Relaxed structures from a DFT study of Al substituting for Sc at the coincidence interface of Al3Sc(111) with Ru(0001)

They can include metastable forms and reference structures, such as a clean host or a free molecule. Learned potentials proposed many of the starting structures, and made any amorphous part.

A periodic cell (Al55Ru52Sc17), relaxed in r2SCAN with the first 25 atoms held:
124
Lattice="8.6688 5.0049 0 -8.6688 5.0049 0 0 0 22.5399" pbc="T T T"
Ru -1.45 5.388 18.533
Ru 0.716 7.213 18.533
Ru -1.947 8.177 18.533
Ru -0.723 2.644 18.589
Ru -3.371 3.463 18.593
Ru 3.981 3.914 18.589
Ru -5.94 4.21 18.589
Ru 1.167 4.574 18.629
Ru 6.015 5.798 18.593
Ru -3.961 6.318 18.629
Ru 3.344 6.512 18.593
Ru 0.113 9.886 18.629
Ru 1.996 1.921 18.665
Al 3.461 2.65 20.705
Al -2.259 2.723 20.696
Al 0.632 2.825 20.705
Al 4.818 5.204 20.696
Al -6.774 5.293 20.705
Al 3.428 7.845 20.696
Al -0.73 5.262 20.84
Al -2.417 7.616 20.84
Al 0.465 7.9 20.84
Sc -3.724 5.145 20.895
Sc 7.648 5.263 20.895
Sc 2.064 5.365 20.895
Al 0.551 1.097 0.652
Al -3.779 3.572 0.676
Sc -0.883 3.575 0.661
Al 1.999 3.587 0.653
Sc 4.861 3.589 0.66
Al -5.236 6.093 0.653
Al -2.321 6.084 0.684
Al 0.55 6.117 0.684
Al 3.452 6.111 0.676
Al 6.309 6.099 0.677
Al -0.915 8.585 0.685
Sc 2.003 8.618 0.66
Al -0.896 1.931 3.042
Al -5.238 4.428 3.042
Al -2.334 4.423 3.046
Al 0.549 4.426 3.039
Al 3.44 4.425 3.043
Al 6.316 4.424 3.046
Al -3.79 6.932 3.04
Sc -0.898 6.931 3.039
Al 1.994 6.942 3.046
Sc 4.883 6.931 3.036
Al 0.547 9.436 3.039
Sc 1.992 1.926 3.052
Al -2.347 2.768 5.407
Al 0.55 2.764 5.44
Al 3.434 2.759 5.44
Al -6.682 5.268 5.44
Sc -3.8 5.266 5.424
Al -0.902 5.255 5.396
Sc 1.995 5.254 5.424
Al 4.885 5.266 5.408
Sc 7.775 5.276 5.425
Al -2.351 7.776 5.395
Al 0.557 7.77 5.395
Al 3.433 7.762 5.407
Al -3.841 3.604 7.782
Sc 4.96 3.627 7.761
Sc -0.965 3.654 7.761
Al -2.394 6.107 7.768
Al 0.561 6.055 7.766
Al 3.454 6.054 7.782
Al 6.35 6.144 7.782
Sc 1.972 8.52 7.763
Al -0.87 8.642 7.768
Al 0.557 1.137 7.88
Al 2.019 3.567 7.877
Al -5.276 6.09 7.878
Sc -0.903 6.934 10.059
Sc 4.873 6.942 10.13
Al -0.824 2.2 10.227
Al 3.631 4.228 10.225
Al -5.513 4.362 10.232
Al 0.594 4.398 10.224
Al -2.573 4.579 10.204
Al 6.565 4.564 10.195
Al 1.971 6.661 10.202
Al -3.834 6.911 10.226
Al 0.542 9.492 10.229
Al 1.993 1.925 10.291
Ru -1.175 1.046 12.335
Ru 3.536 2.357 12.314
Ru 0.843 3.034 12.309
Ru -4.334 4.604 12.341
Ru 2.828 5.098 12.342
Ru -7.062 5.37 12.314
Ru 0.245 5.81 12.303
Ru -2.432 6.495 12.307
Ru -0.494 8.463 12.309
Ru -1.778 3.762 12.373
Ru 5.483 4.253 12.37
Ru 2.293 7.737 12.377
Ru 4.887 6.921 12.568
Ru 1.996 1.919 14.446
Ru -0.659 2.636 14.438
Ru 3.949 3.857 14.439
Ru -5.969 4.264 14.44
Ru 1.298 4.586 14.426
Ru -8.634 4.984 14.427
Ru -1.328 5.367 14.41
Ru -4.015 6.191 14.428
Ru 0.671 7.321 14.411
Ru -2.02 8.076 14.411
Ru -3.313 3.488 14.492
Ru 6.014 5.727 14.489
Ru 3.291 6.542 14.493
Ru -1.069 1.11 16.521
Ru 3.535 2.327 16.52
Ru 0.873 3.049 16.52
Ru -1.769 3.831 16.516
Ru 5.532 4.227 16.517
Ru -4.438 4.676 16.523
Ru 2.824 4.978 16.522
Ru -7.089 5.39 16.52
Ru 0.197 5.753 16.469
Ru -2.454 6.568 16.469
Ru 4.887 6.923 16.514
Ru 2.225 7.715 16.517
Ru -0.422 8.455 16.469

A periodic cell (Al55Ru52Sc17), relaxed in r2SCAN with the first 25 atoms held:
124
Lattice="8.6688 5.0049 0 -8.6688 5.0049 0 0 0 22.5399" pbc="T T T"
Ru -1.45 5.388 18.533
Ru 0.716 7.213 18.533
Ru -1.947 8.177 18.533
Ru -0.723 2.644 18.589
Ru -3.371 3.463 18.593
Ru 3.981 3.914 18.589
Ru -5.94 4.21 18.589
Ru 1.167 4.574 18.629
Ru 6.015 5.798 18.593
Ru -3.961 6.318 18.629
Ru 3.344 6.512 18.593
Ru 0.113 9.886 18.629
Ru 1.996 1.921 18.665
Al 3.461 2.65 20.705
Al -2.259 2.723 20.696
Al 0.632 2.825 20.705
Al 4.818 5.204 20.696
Al -6.774 5.293 20.705
Al 3.428 7.845 20.696
Al -0.73 5.262 20.84
Al -2.417 7.616 20.84
Al 0.465 7.9 20.84
Sc -3.724 5.145 20.895
Sc 7.648 5.263 20.895
Sc 2.064 5.365 20.895
Al 0.551 1.095 0.646
Al 1.999 3.587 0.647
Al -5.234 6.092 0.649
Al -3.778 3.571 0.676
Sc -0.883 3.574 0.661
Sc 4.862 3.589 0.66
Al -2.319 6.084 0.686
Al 0.549 6.119 0.685
Al 3.454 6.111 0.675
Al 6.309 6.099 0.677
Al -0.915 8.583 0.687
Sc 2.005 8.617 0.66
Al -0.897 1.929 3.035
Sc 1.993 1.925 3.023
Al -5.236 4.426 3.036
Al 0.549 4.425 3.038
Al 3.442 4.426 3.037
Al 6.318 4.422 3.05
Al -3.788 6.93 3.038
Al 1.993 6.941 3.05
Sc 4.883 6.93 3.034
Al 0.548 9.434 3.036
Al -2.332 4.423 3.05
Sc -0.896 6.93 3.059
Al -2.345 2.766 5.408
Al 0.544 2.768 5.402
Al 3.443 2.76 5.403
Al -6.682 5.257 5.403
Sc -3.787 5.265 5.423
Al -0.902 5.264 5.419
Sc 1.99 5.263 5.424
Al 4.887 5.265 5.409
Sc 7.771 5.263 5.424
Al -2.339 7.769 5.419
Al 0.548 7.762 5.418
Al 3.436 7.76 5.408
Al 0.522 1.09 7.786
Al -3.813 3.603 7.787
Sc -0.925 3.601 7.758
Al 2.002 3.618 7.785
Sc 4.898 3.616 7.756
Al -5.219 6.077 7.784
Al 0.522 6.092 7.849
Al 3.443 6.072 7.788
Al 6.343 6.119 7.788
Sc 1.999 8.575 7.757
Al -2.338 6.121 7.85
Al -0.882 8.584 7.85
Sc 1.993 1.929 10.085
Sc 4.877 6.939 10.129
Al -0.878 2.203 10.231
Al -5.486 4.312 10.235
Al 3.664 4.275 10.228
Al 0.527 4.425 10.235
Al 6.566 4.501 10.204
Al -2.525 4.606 10.211
Al 1.927 6.688 10.208
Al -0.896 6.928 10.248
Al -3.772 6.957 10.237
Al 0.555 9.416 10.238
Ru -1.171 1.044 12.334
Ru 3.533 2.361 12.327
Ru 0.84 3.028 12.326
Ru -4.333 4.611 12.34
Ru 2.823 5.097 12.34
Ru -7.054 5.371 12.327
Ru 0.236 5.819 12.287
Ru -2.418 6.498 12.29
Ru -0.502 8.452 12.291
Ru -1.776 3.747 12.375
Ru 5.468 4.261 12.372
Ru 2.301 7.747 12.377
Ru 4.886 6.921 12.568
Ru 1.995 1.919 14.443
Ru -0.659 2.631 14.443
Ru 3.942 3.859 14.444
Ru -5.964 4.268 14.444
Ru 1.294 4.591 14.418
Ru -1.328 5.369 14.409
Ru -4.009 6.193 14.419
Ru 0.67 7.322 14.409
Ru -2.021 8.077 14.409
Ru 0.033 9.983 14.418
Ru -3.32 3.486 14.496
Ru 6.014 5.735 14.494
Ru 3.295 6.539 14.498
Ru -1.065 1.106 16.523
Ru 3.535 2.327 16.523
Ru 0.873 3.05 16.522
Ru -1.77 3.833 16.516
Ru 5.534 4.226 16.517
Ru -4.437 4.681 16.525
Ru 2.82 4.978 16.524
Ru -7.091 5.39 16.523
Ru 0.195 5.754 16.469
Ru -2.454 6.57 16.468
Ru 4.886 6.924 16.519
Ru 2.222 7.714 16.517
Ru -0.422 8.454 16.469

A periodic cell (Al55Ru52Sc17), relaxed in r2SCAN with the first 25 atoms held:
124
Lattice="8.6688 5.0049 0 -8.6688 5.0049 0 0 0 22.5399" pbc="T T T"
Ru -1.45 5.388 18.533
Ru 0.716 7.213 18.533
Ru -1.947 8.177 18.533
Ru -0.723 2.644 18.589
Ru -3.371 3.463 18.593
Ru 3.981 3.914 18.589
Ru -5.94 4.21 18.589
Ru 1.167 4.574 18.629
Ru 6.015 5.798 18.593
Ru -3.961 6.318 18.629
Ru 3.344 6.512 18.593
Ru 0.113 9.886 18.629
Ru 1.996 1.921 18.665
Al 3.461 2.65 20.705
Al -2.259 2.723 20.696
Al 0.632 2.825 20.705
Al 4.818 5.204 20.696
Al -6.774 5.293 20.705
Al 3.428 7.845 20.696
Al -0.73 5.262 20.84
Al -2.417 7.616 20.84
Al 0.465 7.9 20.84
Sc -3.724 5.145 20.895
Sc 7.648 5.263 20.895
Sc 2.064 5.365 20.895
Al 0.554 1.103 0.644
Al 2.001 3.592 0.64
Al -5.234 6.098 0.648
Al -3.777 3.579 0.678
Sc -0.881 3.581 0.663
Sc 4.863 3.597 0.663
Al -2.32 6.09 0.677
Al 0.551 6.125 0.681
Al 3.456 6.119 0.674
Al 6.31 6.107 0.672
Al -0.913 8.59 0.683
Sc 2.006 8.624 0.682
Al -0.892 1.944 3.036
Sc 1.995 1.938 3.019
Al -2.333 4.433 3.044
Al 0.552 4.439 3.031
Al 3.444 4.439 3.034
Al 6.32 4.433 3.043
Al -3.789 6.945 3.034
Sc -0.897 6.942 3.032
Sc 4.887 6.941 3.031
Al -5.23 4.442 3.054
Al 1.996 6.95 3.061
Al 0.547 9.449 3.05
Al -2.353 2.794 5.408
Al 0.544 2.774 5.405
Al 3.449 2.768 5.405
Sc 1.999 5.246 5.4
Sc -3.763 5.296 5.408
Al -0.885 5.278 5.392
Al 4.875 5.289 5.406
Sc 7.745 5.306 5.404
Al -2.335 7.8 5.393
Al 0.588 7.801 5.437
Al -6.679 5.239 5.465
Al 3.408 7.796 5.46
Al 0.543 1.107 7.786
Al -3.868 3.622 7.778
Al 2.024 3.635 7.772
Sc 4.936 3.626 7.758
Sc -0.918 3.666 7.763
Al -5.255 6.065 7.782
Al -2.364 6.123 7.754
Al 0.599 6.139 7.757
Al 3.435 6.127 7.784
Al 6.34 6.162 7.768
Al -0.839 8.657 7.753
Al 1.953 8.591 7.879
Sc 2.004 1.988 10.094
Sc -0.907 6.933 10.05
Sc 4.912 6.946 10.128
Al -0.865 2.215 10.228
Al -5.49 4.33 10.21
Al 3.693 4.295 10.225
Al 0.546 4.437 10.239
Al -2.563 4.585 10.192
Al 6.564 4.556 10.181
Al 2.002 6.644 10.189
Al -3.793 6.941 10.236
Al 0.525 9.506 10.229
Ru -1.173 1.04 12.325
Ru 3.544 2.357 12.34
Ru 0.834 3.033 12.334
Ru -4.337 4.605 12.337
Ru 2.812 5.07 12.343
Ru -7.051 5.367 12.318
Ru 0.236 5.806 12.323
Ru -2.427 6.489 12.317
Ru 2.286 7.739 12.349
Ru -0.489 8.451 12.308
Ru -1.776 3.754 12.371
Ru 5.485 4.234 12.369
Ru 4.889 6.917 12.563
Ru 1.993 1.913 14.441
Ru -0.664 2.632 14.444
Ru 3.95 3.858 14.444
Ru -5.967 4.255 14.439
Ru 1.298 4.581 14.434
Ru -1.331 5.362 14.416
Ru -4.018 6.182 14.431
Ru 0.675 7.32 14.41
Ru -2.014 8.073 14.409
Ru 0.036 9.988 14.425
Ru -3.321 3.485 14.492
Ru 6.015 5.728 14.487
Ru 3.289 6.536 14.481
Ru -1.068 1.105 16.522
Ru 3.533 2.326 16.522
Ru 0.872 3.045 16.523
Ru -1.773 3.829 16.518
Ru 5.535 4.226 16.517
Ru -4.441 4.672 16.525
Ru 2.826 4.979 16.523
Ru -7.088 5.386 16.52
Ru 0.196 5.753 16.472
Ru -2.455 6.568 16.471
Ru 4.884 6.921 16.514
Ru 2.225 7.711 16.515
Ru -0.42 8.452 16.469

A periodic cell (Al55Ru52Sc17), relaxed in r2SCAN with the first 25 atoms held:
124
Lattice="8.6688 5.0049 0 -8.6688 5.0049 0 0 0 22.5399" pbc="T T T"
Ru -1.45 5.388 18.533
Ru 0.716 7.213 18.533
Ru -1.947 8.177 18.533
Ru -0.723 2.644 18.589
Ru -3.371 3.463 18.593
Ru 3.981 3.914 18.589
Ru -5.94 4.21 18.589
Ru 1.167 4.574 18.629
Ru 6.015 5.798 18.593
Ru -3.961 6.318 18.629
Ru 3.344 6.512 18.593
Ru 0.113 9.886 18.629
Ru 1.996 1.921 18.665
Al 3.461 2.65 20.705
Al -2.259 2.723 20.696
Al 0.632 2.825 20.705
Al 4.818 5.204 20.696
Al -6.774 5.293 20.705
Al 3.428 7.845 20.696
Al -0.73 5.262 20.84
Al -2.417 7.616 20.84
Al 0.465 7.9 20.84
Sc -3.724 5.145 20.895
Sc 7.648 5.263 20.895
Sc 2.064 5.365 20.895
Al 0.55 1.098 0.643
Al 1.998 3.588 0.645
Al -5.236 6.094 0.646
Al -3.779 3.572 0.677
Sc -0.884 3.575 0.661
Sc 4.861 3.592 0.66
Al -2.32 6.086 0.68
Al 0.547 6.121 0.68
Al 3.453 6.114 0.675
Al 6.307 6.1 0.677
Al -0.916 8.585 0.682
Sc 2.004 8.619 0.66
Al -0.897 1.932 3.035
Sc 1.99 1.928 3.018
Al -5.239 4.432 3.035
Al -2.335 4.427 3.046
Al 0.546 4.428 3.033
Al 3.437 4.426 3.036
Al 6.314 4.424 3.045
Al -3.79 6.935 3.032
Sc -0.898 6.933 3.037
Al 1.99 6.944 3.046
Sc 4.881 6.933 3.043
Al 0.547 9.436 3.031
Al -2.345 2.774 5.409
Al 0.541 2.77 5.401
Al 3.437 2.765 5.4
Al -6.684 5.264 5.403
Sc -3.795 5.269 5.413
Al -0.904 5.261 5.4
Sc 1.989 5.264 5.412
Al 4.882 5.263 5.408
Sc 7.768 5.271 5.414
Al -2.351 7.776 5.398
Al 0.55 7.771 5.4
Al 3.426 7.768 5.409
Al 0.517 1.118 7.784
Al -3.835 3.614 7.766
Sc -0.909 3.647 7.772
Al 2.015 3.612 7.779
Sc 4.917 3.582 7.77
Al -5.244 6.072 7.78
Al -2.377 6.095 7.784
Al 0.564 6.082 7.781
Al 3.442 6.064 7.769
Al 6.345 6.135 7.771
Al -0.898 8.64 7.782
Sc 1.946 8.58 7.776
Al 4.865 6.959 9.879
Sc 1.991 1.938 10.11
Sc -0.9 6.944 10.092
Al -2.644 4.521 10.238
Al 6.526 4.669 10.226
Al 2.062 6.634 10.232
Al -0.965 2.251 10.271
Al -5.503 4.227 10.282
Al 3.744 4.332 10.268
Al 0.559 4.427 10.26
Al -3.8 6.929 10.263
Al 0.514 9.484 10.264
Ru 0.841 3.034 12.348
Ru 0.232 5.801 12.337
Ru -2.432 6.505 12.339
Ru 4.892 6.915 12.342
Ru -0.478 8.456 12.343
Ru -1.118 1.03 12.351
Ru 3.536 2.358 12.35
Ru -1.733 3.799 12.388
Ru 5.495 4.192 12.385
Ru -4.348 4.658 12.359
Ru 2.786 5.058 12.358
Ru -7.058 5.369 12.351
Ru 2.234 7.755 12.392
Ru -3.322 3.451 14.432
Ru 1.295 4.579 14.448
Ru -8.626 4.984 14.448
Ru -1.334 5.368 14.43
Ru 5.989 5.75 14.431
Ru -4.019 6.196 14.448
Ru 3.327 6.551 14.433
Ru 0.673 7.315 14.431
Ru -2.015 8.079 14.431
Ru 1.996 1.918 14.463
Ru -0.666 2.636 14.455
Ru 3.953 3.862 14.455
Ru -5.965 4.256 14.457
Ru -1.086 1.107 16.514
Ru 3.533 2.333 16.528
Ru 0.87 3.043 16.528
Ru -1.791 3.825 16.51
Ru 5.539 4.247 16.511
Ru -4.428 4.66 16.516
Ru 2.832 4.995 16.515
Ru -7.083 5.389 16.528
Ru 0.194 5.75 16.481
Ru -2.454 6.571 16.48
Ru 4.888 6.923 16.499
Ru 2.24 7.698 16.511
Ru -0.418 8.453 16.481

A periodic cell (Al54Ru52Sc18), relaxed in r2SCAN with the first 25 atoms held:
124
Lattice="8.6688 5.0049 0 -8.6688 5.0049 0 0 0 22.5399" pbc="T T T"
Ru -1.45 5.388 18.533
Ru 0.716 7.213 18.533
Ru -1.947 8.177 18.533
Ru -0.723 2.644 18.589
Ru -3.371 3.463 18.593
Ru 3.981 3.914 18.589
Ru -5.94 4.21 18.589
Ru 1.167 4.574 18.629
Ru 6.015 5.798 18.593
Ru -3.961 6.318 18.629
Ru 3.344 6.512 18.593
Ru 0.113 9.886 18.629
Ru 1.996 1.921 18.665
Al 3.461 2.65 20.705
Al -2.259 2.723 20.696
Al 0.632 2.825 20.705
Al 4.818 5.204 20.696
Al -6.774 5.293 20.705
Al 3.428 7.845 20.696
Al -0.73 5.262 20.84
Al -2.417 7.616 20.84
Al 0.465 7.9 20.84
Sc -3.724 5.145 20.895
Sc 7.648 5.263 20.895
Sc 2.064 5.365 20.895
Al 0.551 1.097 0.639
Al 1.999 3.586 0.64
Al -5.235 6.092 0.641
Al -3.778 3.57 0.669
Sc -0.883 3.574 0.657
Sc 4.861 3.59 0.657
Al -2.319 6.084 0.676
Al 0.548 6.119 0.676
Al 3.455 6.112 0.669
Al 6.307 6.099 0.67
Al -0.916 8.583 0.677
Sc 2.004 8.618 0.657
Al -0.896 1.93 3.027
Sc 1.992 1.925 3.008
Al -5.237 4.428 3.028
Al -2.334 4.423 3.037
Al 0.549 4.425 3.025
Al 3.441 4.425 3.028
Al 6.316 4.423 3.037
Al -3.789 6.931 3.025
Sc -0.897 6.931 3.027
Al 1.993 6.942 3.037
Sc 4.883 6.93 3.024
Al 0.547 9.434 3.024
Al -2.347 2.767 5.396
Al 0.544 2.767 5.389
Al 3.44 2.762 5.389
Al -6.682 5.259 5.389
Sc -3.794 5.263 5.4
Al -0.902 5.254 5.383
Sc 1.994 5.26 5.401
Al 4.885 5.265 5.395
Sc 7.77 5.271 5.401
Al -2.35 7.775 5.384
Al 0.556 7.769 5.383
Al 3.433 7.762 5.395
Al -2.374 6.097 7.747
Al 0.559 6.077 7.745
Al -0.89 8.63 7.747
Al 0.522 1.111 7.765
Al -3.827 3.596 7.764
Sc -0.922 3.635 7.759
Al 2.015 3.609 7.763
Sc 4.922 3.598 7.758
Al -5.24 6.072 7.762
Al 3.453 6.07 7.765
Al 6.337 6.135 7.765
Sc 1.966 8.566 7.76
Sc -0.902 6.935 10.038
Sc 1.99 1.931 10.069
Sc 4.873 6.943 10.107
Al -0.881 2.21 10.232
Al -5.496 4.311 10.237
Al 3.667 4.274 10.228
Al 0.56 4.423 10.24
Al -2.561 4.576 10.197
Al 6.552 4.554 10.186
Al 1.969 6.676 10.194
Al -3.797 6.929 10.243
Al 0.534 9.459 10.244
Ru -1.163 1.04 12.333
Ru 3.533 2.361 12.335
Ru 0.84 3.03 12.332
Ru -4.334 4.616 12.34
Ru 2.818 5.093 12.341
Ru -7.054 5.371 12.335
Ru 0.237 5.817 12.315
Ru -2.421 6.496 12.319
Ru -0.497 8.453 12.319
Ru -1.77 3.763 12.375
Ru 5.479 4.247 12.371
Ru 2.287 7.744 12.378
Ru 4.888 6.92 12.557
Ru 1.996 1.919 14.449
Ru -0.661 2.635 14.444
Ru 3.949 3.86 14.444
Ru -5.966 4.263 14.446
Ru 1.298 4.585 14.431
Ru -8.632 4.985 14.431
Ru -1.328 5.367 14.415
Ru -4.016 6.192 14.433
Ru 0.672 7.322 14.415
Ru -2.021 8.077 14.414
Ru -3.318 3.484 14.489
Ru 6.012 5.734 14.487
Ru 3.297 6.541 14.491
Ru -1.069 1.108 16.522
Ru 3.534 2.329 16.524
Ru 0.872 3.048 16.524
Ru -1.772 3.832 16.517
Ru 5.534 4.229 16.518
Ru -4.437 4.676 16.524
Ru 2.824 4.979 16.523
Ru -7.087 5.39 16.524
Ru 0.196 5.753 16.472
Ru -2.453 6.569 16.471
Ru 4.887 6.924 16.517
Ru 2.225 7.713 16.518
Ru -0.422 8.454 16.471

A slab (Al55Ru52Sc17), relaxed in r2SCAN with the first 25 atoms held:
124
Lattice="8.6688 5.0049 0 -8.6688 5.0049 0 0 0 33.41" pbc="T T F"
Ru -1.451 5.388 12.631
Ru 0.715 7.212 12.631
Ru -1.948 8.176 12.631
Ru -0.724 2.643 12.686
Ru -3.372 3.462 12.69
Ru 3.98 3.913 12.686
Ru -5.941 4.21 12.686
Ru 1.166 4.573 12.726
Ru 6.014 5.797 12.69
Ru -3.962 6.317 12.726
Ru 3.343 6.512 12.69
Ru 0.112 9.886 12.726
Ru 1.995 1.92 12.762
Al 3.46 2.649 14.802
Al -2.259 2.723 14.794
Al 0.631 2.825 14.802
Al 4.817 5.203 14.794
Al -6.775 5.292 14.802
Al 3.427 7.845 14.794
Al -0.731 5.261 14.937
Al -2.418 7.616 14.937
Al 0.465 7.899 14.937
Sc -3.725 5.145 14.993
Sc 7.647 5.262 14.993
Sc 2.063 5.365 14.993
Ru -1.111 1.146 6.503
Ru 3.547 2.308 6.502
Ru 0.882 3.063 6.501
Ru -1.789 3.835 6.505
Ru 5.547 4.231 6.504
Ru -4.45 4.615 6.504
Ru 2.884 4.991 6.504
Ru -7.11 5.382 6.501
Ru 0.206 5.763 6.5
Ru -2.447 6.547 6.5
Ru 4.885 6.921 6.505
Ru 2.226 7.691 6.505
Ru -0.44 8.453 6.5
Ru 1.996 1.917 8.514
Ru -0.673 2.674 8.518
Ru -3.346 3.463 8.524
Ru 3.986 3.849 8.519
Ru -5.994 4.233 8.518
Ru 1.317 4.597 8.515
Ru -1.354 5.377 8.508
Ru 6.005 5.769 8.523
Ru -4.012 6.169 8.516
Ru 3.328 6.527 8.523
Ru 0.674 7.295 8.508
Ru -2.001 8.094 8.507
Ru 0.014 9.999 8.515
Ru -1.085 1.122 10.613
Ru 3.532 2.323 10.617
Ru 0.874 3.05 10.616
Ru -1.797 3.832 10.609
Ru 5.548 4.246 10.61
Ru -4.445 4.656 10.614
Ru 2.841 4.984 10.613
Ru -7.094 5.389 10.617
Ru 0.193 5.745 10.581
Ru -2.46 6.573 10.581
Ru 4.883 6.925 10.595
Ru 2.233 7.689 10.609
Ru -0.419 8.456 10.58
Al 0.55 1.097 17.283
Al -3.778 3.57 17.307
Sc -0.882 3.574 17.295
Al 1.999 3.587 17.282
Sc 4.859 3.591 17.294
Al -5.235 6.095 17.283
Al -2.321 6.084 17.322
Al 0.548 6.119 17.322
Al 3.453 6.114 17.308
Al 6.308 6.099 17.31
Al -0.916 8.585 17.323
Sc 2.004 8.62 17.294
Al -0.896 1.93 19.667
Sc 1.993 1.928 19.651
Al -5.234 4.429 19.667
Al -2.333 4.424 19.681
Al 0.549 4.43 19.669
Al 3.438 4.428 19.666
Al 6.318 4.424 19.681
Al -3.787 6.932 19.668
Sc -0.897 6.932 19.689
Al 1.992 6.945 19.681
Sc 4.882 6.932 19.657
Al 0.545 9.437 19.669
Al -2.344 2.764 22.031
Al 0.549 2.764 22.025
Al 3.434 2.763 22.026
Al -6.678 5.271 22.029
Sc -3.786 5.272 22.041
Sc 1.988 5.27 22.041
Al 4.881 5.271 22.034
Sc 7.77 5.264 22.042
Al 3.438 7.768 22.03
Al -0.899 5.267 22.058
Al -2.343 7.77 22.053
Al 0.546 7.771 22.054
Al 0.532 1.068 24.43
Sc -0.899 3.547 24.36
Al -3.77 3.63 24.429
Al 1.97 3.631 24.426
Sc 4.83 3.628 24.355
Al -5.201 6.108 24.429
Al 3.401 6.107 24.43
Al 6.337 6.074 24.431
Sc 2.037 8.636 24.357
Al -2.339 6.111 24.51
Al 0.539 6.108 24.509
Al -0.899 8.598 24.507
Sc 1.988 1.941 26.725
Sc 4.878 6.945 26.726
Al 6.344 4.421 26.838
Al -2.34 4.471 26.834
Al 0.539 4.476 26.832
Al -3.759 6.929 26.83
Al 1.959 6.934 26.838
Al 0.524 9.427 26.831
Al -0.903 1.881 26.895
Al -5.186 4.472 26.892
Al 3.381 4.476 26.882
Al -0.898 6.94 26.956

A slab (Al55Ru52Sc17), relaxed in r2SCAN with the first 25 atoms held:
124
Lattice="8.6688 5.0049 0 -8.6688 5.0049 0 0 0 33.41" pbc="T T F"
Ru -1.451 5.388 12.631
Ru 0.715 7.212 12.631
Ru -1.948 8.176 12.631
Ru -0.724 2.643 12.686
Ru -3.372 3.462 12.69
Ru 3.98 3.913 12.686
Ru -5.941 4.21 12.686
Ru 1.166 4.573 12.726
Ru 6.014 5.797 12.69
Ru -3.962 6.317 12.726
Ru 3.343 6.512 12.69
Ru 0.112 9.886 12.726
Ru 1.995 1.92 12.762
Al 3.46 2.649 14.802
Al -2.259 2.723 14.794
Al 0.631 2.825 14.802
Al 4.817 5.203 14.794
Al -6.775 5.292 14.802
Al 3.427 7.845 14.794
Al -0.731 5.261 14.937
Al -2.418 7.616 14.937
Al 0.465 7.899 14.937
Sc -3.725 5.145 14.993
Sc 7.647 5.262 14.993
Sc 2.063 5.365 14.993
Al -0.889 6.91 4.672
Ru -1.112 1.145 6.507
Ru 3.566 2.321 6.504
Ru 0.861 3.072 6.503
Ru -1.784 3.844 6.493
Ru 5.557 4.223 6.494
Ru -4.451 4.616 6.508
Ru 2.882 4.995 6.507
Ru -7.109 5.361 6.504
Ru 0.282 5.696 6.472
Ru -2.542 6.519 6.472
Ru 4.886 6.923 6.505
Ru 2.214 7.684 6.494
Ru -0.42 8.549 6.471
Ru 1.996 1.917 8.508
Ru -0.677 2.677 8.518
Ru -3.346 3.459 8.52
Ru 3.991 3.852 8.52
Ru -5.995 4.226 8.518
Ru 1.329 4.582 8.538
Ru -8.65 5.013 8.536
Ru -1.351 5.377 8.505
Ru 6.002 5.771 8.521
Ru -4.031 6.167 8.537
Ru 3.33 6.529 8.521
Ru 0.672 7.296 8.505
Ru -2.001 8.091 8.504
Ru -1.09 1.125 10.615
Ru 3.529 2.325 10.62
Ru 0.874 3.046 10.62
Ru -1.798 3.835 10.606
Ru 5.549 4.247 10.607
Ru -4.444 4.651 10.615
Ru 2.846 4.987 10.616
Ru -7.09 5.392 10.62
Ru 0.191 5.747 10.575
Ru -2.457 6.573 10.575
Ru 4.884 6.925 10.595
Ru 2.232 7.689 10.606
Ru -0.42 8.454 10.574
Al 0.551 1.097 17.283
Al -3.778 3.568 17.307
Sc -0.882 3.573 17.295
Al 1.998 3.586 17.283
Sc 4.86 3.59 17.294
Al -5.236 6.094 17.283
Al -2.319 6.084 17.321
Al 0.549 6.119 17.321
Al 3.454 6.114 17.308
Al 6.306 6.1 17.309
Al -0.917 8.583 17.322
Sc 2.003 8.62 17.294
Al -0.896 1.929 19.668
Sc 1.992 1.927 19.651
Al -5.235 4.429 19.668
Al -2.333 4.424 19.679
Al 0.55 4.428 19.668
Al 3.438 4.428 19.668
Al 6.317 4.423 19.679
Al -3.788 6.931 19.668
Sc -0.897 6.931 19.675
Al 1.993 6.945 19.68
Sc 4.881 6.932 19.661
Al 0.545 9.436 19.667
Al -2.344 2.768 22.027
Al 0.548 2.768 22.021
Al 3.44 2.761 22.02
Al -6.683 5.265 22.023
Sc -3.785 5.27 22.047
Al -0.899 5.267 22.042
Sc 1.986 5.27 22.046
Al 4.884 5.263 22.029
Sc 7.769 5.261 22.049
Al -2.343 7.768 22.039
Al 0.546 7.768 22.04
Al 3.432 7.766 22.027
Al 0.523 1.079 24.423
Al -3.785 3.63 24.422
Sc -0.9 3.586 24.352
Al 1.982 3.631 24.42
Sc 4.865 3.606 24.352
Al -5.209 6.095 24.423
Al 3.404 6.094 24.426
Al 6.342 6.084 24.425
Sc 1.999 8.614 24.352
Al -2.321 6.117 24.541
Al 0.519 6.118 24.537
Al -0.901 8.577 24.541
Sc 1.985 1.939 26.713
Sc 4.875 6.944 26.716
Al -2.432 4.44 26.776
Al 0.625 4.444 26.773
Al 6.359 4.511 26.779
Al -3.834 6.868 26.775
Al 2.025 6.87 26.778
Al 0.501 9.516 26.776
Al -0.903 1.948 26.882
Al -5.248 4.437 26.885
Al 3.439 4.437 26.883
